Relaxed surfaces of Hf3C2Sb2 (R-3m)

Miller indices refer to the conventional cell with roughly a = 3.3 Å, c = 36.2 Å. A slab's termination, or an adsorbate's site, needn't be the most stable one. Unless it was free, the lattice is the bulk crystal's, which may come from another functional.

A (0001) slab with H added as an adsorbate (C6HHf9Sb6), relaxed in RPBE with the first 15 atoms held:
22
Lattice="0 5.7516 0 -4.981 2.8758 0 0 0 25.004" pbc="T T F"
Sb 0 0 6.222
Sb -1.66 2.876 6.222
Sb -3.321 5.752 6.222
Hf -3.321 1.917 8.679
Hf 0 1.917 8.679
Hf -1.66 4.793 8.679
C -1.66 0.959 9.861
C -3.321 3.834 9.861
C 0 3.834 9.861
Hf 0 0 11.252
Hf -1.66 2.876 11.252
Hf -3.321 5.752 11.252
C -3.321 1.917 12.643
C 0 1.917 12.643
C -1.66 4.793 12.643
Hf -1.66 0.959 13.821
Hf -3.321 3.834 13.821
Hf 0 3.834 13.875
H -0.002 3.836 15.906
Sb -0.002 0.243 16.278
Sb -1.872 2.755 16.278
Sb -3.113 5.632 16.278

A (0001) slab with H added as an adsorbate (C6HHf9Sb6), relaxed in RPBE with the first 15 atoms held:
22
Lattice="0 5.7516 0 -4.981 2.8758 0 0 0 25.004" pbc="T T F"
Sb 0 0 6.222
Sb -1.66 2.876 6.222
Sb -3.321 5.752 6.222
Hf -3.321 1.917 8.679
Hf 0 1.917 8.679
Hf -1.66 4.793 8.679
C -1.66 0.959 9.861
C -3.321 3.834 9.861
C 0 3.834 9.861
Hf 0 0 11.252
Hf -1.66 2.876 11.252
Hf -3.321 5.752 11.252
C -3.321 1.917 12.643
C 0 1.917 12.643
C -1.66 4.793 12.643
Hf -1.679 0.969 13.831
Hf -3.303 3.844 13.831
Hf 0 3.814 13.831
Sb -0.005 0.003 16.068
Sb -1.658 2.878 16.265
Sb -3.322 5.748 16.265
H -4.975 2.872 17.773

A (0001) slab with OH added as an adsorbate (C6HHf9OSb6), relaxed in RPBE with the first 15 atoms held:
23
Lattice="0 5.7516 0 -4.981 2.8758 0 0 0 25.004" pbc="T T F"
Sb 0 0 6.222
Sb -1.66 2.876 6.222
Sb -3.321 5.752 6.222
Hf -3.321 1.917 8.679
Hf 0 1.917 8.679
Hf -1.66 4.793 8.679
C -1.66 0.959 9.861
C -3.321 3.834 9.861
C 0 3.834 9.861
Hf 0 0 11.252
Hf -1.66 2.876 11.252
Hf -3.321 5.752 11.252
C -3.321 1.917 12.643
C 0 1.917 12.643
C -1.66 4.793 12.643
Hf -3.302 3.843 13.83
Hf -1.68 6.719 13.829
Hf 0 3.825 13.852
Sb -0.003 0.047 16.12
Sb -1.633 2.851 16.296
Sb -3.351 5.723 16.295
O -4.969 8.329 18.147
H -4.978 3.445 18.596

A (0001) slab with OH added as an adsorbate (C6HHf9OSb6), relaxed in RPBE with the first 15 atoms held:
23
Lattice="0 5.7516 0 -4.981 2.8758 0 0 0 25.004" pbc="T T F"
Sb 0 0 6.222
Sb -1.66 2.876 6.222
Sb -3.321 5.752 6.222
Hf -3.321 1.917 8.679
Hf 0 1.917 8.679
Hf -1.66 4.793 8.679
C -1.66 0.959 9.861
C -3.321 3.834 9.861
C 0 3.834 9.861
Hf 0 0 11.252
Hf -1.66 2.876 11.252
Hf -3.321 5.752 11.252
C -3.321 1.917 12.643
C 0 1.917 12.643
C -1.66 4.793 12.643
Hf -3.311 3.837 13.812
Hf -1.658 6.701 13.812
Hf -0.004 3.837 13.872
Sb -3.371 5.78 16.21
Sb -0.004 0.112 16.423
Sb -1.759 2.823 16.423
O -0.892 4.349 18.004
H -1.592 4.753 18.555
